Relaxed structures: P6422 TaSi2(0001) on Cmcm CrB(111)

6 cells of TaSi2(0001) on 7 of CrB(111), with [1-100] along [31-4]; the film is strained by +0.4% and −2.4% in the plane and +0.5% along its normal. The learned potential PET-MAD placed the film on the substrate, for up to three pairs of terminations. DFT then relaxed up to 6 Å on each side of the interface, with the rest of the substrate held and the rest of the film rigid, and the same atoms of each slab alone.

The interface (84 B, 84 Cr, 72 Si and 36 Ta atoms), relaxed in r2SCAN+rVV10:
276
Lattice="-7.1791 -4.0279 0 7.1876 -12.0838 0 0 0 38.4" pbc="T T F"
B 0.508 -12.777 7.541
B 4.612 -12.777 7.541
B -0.52 -8.749 7.541
B 3.584 -8.749 7.541
B -5.651 -4.721 7.541
B -1.548 -4.721 7.541
B 2.556 -4.721 7.541
Cr -1.584 -12.232 7.854
Cr 2.52 -12.232 7.854
Cr 6.623 -12.232 7.854
Cr -2.612 -8.205 7.854
Cr 1.492 -8.205 7.854
Cr -3.64 -4.177 7.854
Cr 0.463 -4.177 7.854
B -0.538 -14.064 8.009
B 3.566 -14.064 8.009
B -1.566 -10.036 8.009
B 2.538 -10.036 8.009
B -2.594 -6.008 8.009
B 1.51 -6.008 8.009
B 0.482 -1.98 8.009
Cr 1.508 -14.725 8.138
Cr 0.48 -10.697 8.138
Cr 4.583 -10.697 8.138
Cr -4.652 -6.669 8.138
Cr -0.549 -6.669 8.138
Cr 3.555 -6.669 8.138
Cr -1.576 -2.641 8.138
B -1.523 -13.42 9.499
B 2.581 -13.42 9.499
B -2.551 -9.392 9.499
B 1.553 -9.392 9.499
B -3.579 -5.364 9.499
B 0.525 -5.364 9.499
B -0.503 -1.336 9.499
Cr 0.502 -12.788 9.695
Cr 4.605 -12.788 9.695
Cr -0.526 -8.76 9.695
Cr 3.577 -8.76 9.695
Cr -5.658 -4.732 9.695
Cr -1.554 -4.732 9.695
Cr 2.549 -4.732 9.695
Cr -1.539 -11.229 10.019
Cr 2.564 -11.229 10.019
Cr 6.668 -11.229 10.019
Cr -2.567 -7.201 10.019
Cr 1.536 -7.201 10.019
Cr -3.595 -3.173 10.019
Cr 0.508 -3.173 10.019
B 1.532 -14.637 10.216
B 0.504 -10.609 10.216
B 4.607 -10.609 10.216
B -4.628 -6.581 10.216
B -0.524 -6.581 10.216
B 3.579 -6.581 10.216
B -1.552 -2.553 10.216
B 0.511 -13.924 11.472
B -0.517 -9.896 11.472
B 3.587 -9.896 11.472
B -5.648 -5.868 11.472
B -1.545 -5.868 11.472
B 2.559 -5.868 11.472
B -2.573 -1.84 11.472
Cr -1.541 -13.316 11.63
Cr 2.563 -13.316 11.63
Cr -2.569 -9.288 11.63
Cr 1.535 -9.288 11.63
Cr -3.597 -5.26 11.63
Cr 0.507 -5.26 11.63
Cr -0.521 -1.232 11.63
Cr 0.508 -11.744 12.031
Cr 4.611 -11.744 12.031
Cr -4.624 -7.716 12.031
Cr -0.52 -7.716 12.031
Cr 3.583 -7.716 12.031
Cr -5.652 -3.688 12.031
Cr -1.548 -3.688 12.031
B -0.516 -15.166 12.19
B -1.544 -11.138 12.19
B 2.559 -11.138 12.19
B -2.572 -7.11 12.19
B 1.531 -7.11 12.19
B -3.6 -3.083 12.19
B 0.503 -3.083 12.19
B 2.564 -14.444 13.441
B -2.568 -10.416 13.441
B 1.536 -10.416 13.441
B 5.639 -10.416 13.441
B -3.596 -6.389 13.441
B 0.508 -6.389 13.441
B -0.52 -2.361 13.441
Cr 0.512 -13.839 13.601
Cr -0.516 -9.811 13.601
Cr 3.587 -9.811 13.601
Cr -5.648 -5.783 13.601
Cr -1.544 -5.783 13.601
Cr 2.559 -5.783 13.601
Cr -2.572 -1.755 13.601
Cr -1.536 -12.27 14.006
Cr 2.559 -12.263 14.018
Cr 6.665 -12.26 14.04
Cr -2.559 -8.223 14.007
Cr 1.536 -8.233 14.01
Cr -3.592 -4.196 14.04
Cr 0.511 -4.194 14.028
B 0.512 -11.667 14.171
B 4.615 -11.665 14.18
B -4.614 -7.623 14.168
B -0.506 -7.624 14.159
B 3.589 -7.649 14.162
B -5.654 -3.612 14.19
B -1.541 -3.6 14.189
B -0.515 -10.943 15.403
B 3.576 -10.941 15.419
B -1.509 -6.872 15.402
B 2.575 -6.912 15.397
B 1.546 -2.868 15.425
B 0.499 -14.976 15.464
Cr -2.557 -10.339 15.547
B -2.566 -2.884 15.461
Cr 2.559 -14.386 15.61
Cr 1.52 -10.331 15.584
Cr 5.616 -10.349 15.617
Cr -3.574 -6.285 15.586
Cr 0.548 -6.297 15.581
Cr -0.513 -2.28 15.62
Cr -0.484 -8.744 15.95
Cr 0.514 -12.802 15.996
Cr 4.6 -12.798 16.01
Cr 3.591 -8.779 15.998
Cr -5.644 -4.742 16.044
Cr -1.512 -4.718 16.044
Cr 2.606 -4.7 15.978
B -1.552 -12.175 16.132
B -2.532 -8.09 16.11
B 6.642 -12.177 16.215
B 2.529 -12.139 16.151
B 1.548 -8.143 16.157
B -3.587 -4.132 16.205
B 0.546 -4.118 16.18
B -2.552 -11.487 17.435
Cr 2.653 -6.802 17.433
B 1.502 -11.468 17.535
B 5.57 -11.48 17.515
Cr -0.543 -10.803 17.476
Cr 3.555 -10.809 17.506
B -3.481 -7.395 17.491
B 0.574 -7.409 17.476
Cr -1.42 -6.775 17.483
B -4.628 -3.453 17.507
B -0.436 -3.415 17.508
Cr 1.597 -2.779 17.518
Cr 0.487 -14.89 17.605
Cr -2.551 -2.812 17.595
Cr -2.483 -9.307 17.721
Cr 2.516 -13.358 17.788
Cr -1.535 -13.3 17.892
Cr 1.497 -9.279 17.939
Cr -3.515 -5.267 18.01
Cr 0.753 -5.258 17.997
Cr -0.617 -1.252 17.988
B 0.471 -12.741 18.144
B -0.548 -8.637 18.103
B 2.75 -4.654 18.1
B 4.476 -12.732 18.157
B 3.566 -8.634 18.25
B -5.666 -4.694 18.232
B -1.387 -4.692 18.207
Si 0.203 -13.971 19.915
Ta 5.084 -11.315 19.924
Si -2.198 -10.171 19.93
Si 2.604 -10.086 19.917
Ta -2.45 -7.538 19.883
Si -0.121 -6.247 19.91
Si -4.78 -6.148 19.875
Ta -0.027 -3.363 19.889
Ta -4.619 -3.245 19.87
Si -2.242 -1.936 19.91
Si 2.623 -12.579 20.009
Ta 0.187 -11.373 20.048
Si 0.18 -8.746 20.041
Si 4.833 -8.643 20.035
Si 2.222 -4.705 20.043
Si -2.397 -4.625 19.997
Si 0.244 -0.496 19.988
Ta 2.445 -7.409 20.055
Ta -3.527 -9.392 22.146
Si -3.574 -6.721 22.139
Ta -1.157 -5.376 22.144
Si 1.31 -14.749 22.152
Ta -1.04 -13.408 22.195
Ta 3.757 -13.391 22.171
Si 1.416 -12.02 22.201
Si 6.197 -12.025 22.179
Si -1.137 -10.755 22.202
Si 3.716 -10.745 22.179
Ta 1.352 -9.374 22.231
Si -1.077 -8.041 22.171
Si 3.766 -7.997 22.215
Si 1.182 -6.708 22.198
Ta -5.869 -5.348 22.151
Si -3.467 -3.962 22.161
Si 1.263 -3.974 22.173
Si -1.136 -2.677 22.15
Ta 1.331 -13.409 24.393
Si -1.132 -12.036 24.389
Si 3.664 -12.038 24.38
Si 1.381 -10.744 24.403
Si 6.174 -10.741 24.388
Ta -1.086 -9.374 24.402
Ta 3.714 -9.377 24.398
Si -3.544 -8.017 24.367
Si 1.242 -8.004 24.398
Si -1.037 -6.714 24.372
Si 3.756 -6.696 24.382
Ta -3.479 -5.348 24.378
Ta 1.297 -5.337 24.392
Si -5.923 -3.981 24.372
Si -1.146 -3.988 24.374
Si -3.412 -2.68 24.385
Si 1.367 -2.675 24.382
Ta -1.076 -1.324 24.384
Si 0.129 -14.131 26.574
Si 2.504 -12.674 26.576
Ta 0.119 -11.39 26.581
Ta 4.906 -11.39 26.581
Si -2.267 -10.104 26.574
Si 2.52 -10.104 26.574
Si 0.109 -8.646 26.576
Si 4.896 -8.646 26.576
Ta -2.277 -7.362 26.581
Ta 2.51 -7.362 26.581
Si -4.663 -6.075 26.574
Si 0.124 -6.075 26.574
Si -2.287 -4.618 26.576
Si 2.5 -4.618 26.576
Ta -4.673 -3.334 26.581
Ta 0.114 -3.334 26.581
Si -2.271 -2.048 26.574
Si 0.104 -0.59 26.576
Ta -1.075 -13.403 28.733
Ta 3.712 -13.403 28.733
Ta -3.471 -9.375 28.733
Ta 1.316 -9.375 28.733
Ta -5.867 -5.347 28.733
Ta -1.08 -5.347 28.733
Si 1.257 -14.769 28.756
Si 1.381 -12.034 28.754
Si 6.168 -12.034 28.754
Si -1.139 -10.741 28.756
Si 3.649 -10.741 28.756
Si -1.015 -8.007 28.754
Si 3.772 -8.007 28.754
Si -3.534 -6.713 28.756
Si 1.253 -6.713 28.756
Si -3.411 -3.979 28.754
Si 1.377 -3.979 28.754
Si -1.143 -2.685 28.756
Ta 1.319 -13.403 30.881
Ta -1.076 -9.375 30.881
Ta 3.711 -9.375 30.881
Ta -3.472 -5.347 30.881
Ta 1.315 -5.347 30.881
Ta -1.081 -1.319 30.881
Si -1.056 -12.049 30.965
Si 3.732 -12.049 30.965
Si 1.304 -10.726 30.963
Si 6.091 -10.726 30.963
Si -3.451 -8.021 30.965
Si 1.336 -8.021 30.965
Si -1.092 -6.697 30.963
Si 3.695 -6.697 30.963
Si -5.847 -3.993 30.965
Si -1.06 -3.993 30.965
Si -3.488 -2.67 30.963
Si 1.3 -2.67 30.963

The strained slab of P6422 TaSi2(0001) alone (72 Si and 36 Ta atoms), relaxed in r2SCAN+rVV10:
108
Lattice="-7.1791 -4.0279 0 7.1876 -12.0838 0 0 0 24" pbc="T T F"
Si 0.149 -14.03 6.408
Si 2.565 -12.63 6.405
Si -2.249 -10.001 6.407
Si 2.535 -10.001 6.406
Si 0.172 -8.602 6.405
Si 4.953 -8.602 6.407
Si -4.642 -5.974 6.408
Si 0.14 -5.974 6.406
Si -2.225 -4.574 6.405
Si 2.56 -4.574 6.406
Si -2.255 -1.946 6.406
Si 0.161 -0.546 6.407
Ta 0.156 -11.316 6.608
Ta 4.945 -11.314 6.608
Ta -2.238 -7.288 6.609
Ta 2.549 -7.287 6.609
Ta -4.634 -3.26 6.608
Ta 0.154 -3.258 6.608
Si 1.279 -14.7 8.687
Ta -1.04 -13.332 8.694
Ta 3.747 -13.332 8.694
Si 1.428 -11.963 8.686
Si 6.216 -11.963 8.686
Si -1.117 -10.672 8.687
Si 3.67 -10.672 8.687
Ta -3.436 -9.304 8.695
Ta 1.351 -9.304 8.695
Si -0.967 -7.935 8.687
Si 3.82 -7.935 8.687
Si -3.512 -6.644 8.687
Si 1.275 -6.644 8.687
Ta -5.832 -5.276 8.694
Ta -1.044 -5.276 8.695
Si -3.363 -3.907 8.686
Si 1.424 -3.907 8.686
Si -1.121 -2.616 8.687
Ta 1.355 -13.331 10.914
Si -1.087 -11.963 10.898
Si 3.701 -11.963 10.898
Si 1.4 -10.672 10.899
Si 6.187 -10.672 10.898
Ta -1.041 -9.303 10.914
Ta 3.746 -9.303 10.914
Si -3.483 -7.935 10.899
Si 1.305 -7.935 10.899
Si -0.996 -6.644 10.899
Si 3.791 -6.644 10.899
Ta -3.437 -5.275 10.914
Ta 1.35 -5.275 10.914
Si -5.878 -3.907 10.898
Si -1.091 -3.907 10.899
Si -3.392 -2.616 10.898
Si 1.395 -2.616 10.898
Ta -1.046 -1.247 10.914
Si 0.166 -14.059 13.097
Si 2.542 -12.602 13.099
Ta 0.156 -11.318 13.103
Ta 4.944 -11.318 13.103
Si -2.229 -10.031 13.097
Si 2.558 -10.031 13.097
Si 0.146 -8.574 13.099
Si 4.934 -8.574 13.099
Ta -2.24 -7.29 13.103
Ta 2.548 -7.29 13.103
Si -4.625 -6.003 13.097
Si 0.162 -6.003 13.097
Si -2.25 -4.546 13.099
Si 2.538 -4.546 13.099
Ta -4.635 -3.262 13.103
Ta 0.152 -3.262 13.103
Si -2.234 -1.975 13.097
Si 0.142 -0.518 13.099
Si 1.295 -14.697 15.278
Ta -1.038 -13.331 15.255
Ta 3.75 -13.331 15.255
Si 1.419 -11.962 15.276
Si 6.206 -11.962 15.276
Si -1.101 -10.669 15.278
Si 3.687 -10.669 15.278
Ta -3.434 -9.303 15.255
Ta 1.354 -9.303 15.255
Si -0.977 -7.934 15.276
Si 3.81 -7.934 15.276
Si -3.497 -6.641 15.278
Si 1.291 -6.641 15.278
Ta -5.83 -5.275 15.255
Ta -1.042 -5.275 15.255
Si -3.373 -3.906 15.276
Si 1.414 -3.906 15.276
Si -1.105 -2.613 15.278
Ta 1.357 -13.331 17.403
Ta -1.039 -9.303 17.403
Ta 3.749 -9.303 17.403
Ta -3.435 -5.275 17.403
Ta 1.353 -5.275 17.403
Ta -1.043 -1.247 17.403
Si -1.018 -11.977 17.488
Si 3.77 -11.977 17.488
Si 1.342 -10.653 17.485
Si 6.129 -10.653 17.485
Si -3.414 -7.949 17.488
Si 1.374 -7.949 17.488
Si -1.054 -6.625 17.485
Si 3.733 -6.625 17.485
Si -5.81 -3.921 17.488
Si -1.022 -3.921 17.488
Si -3.45 -2.597 17.485
Si 1.337 -2.598 17.485
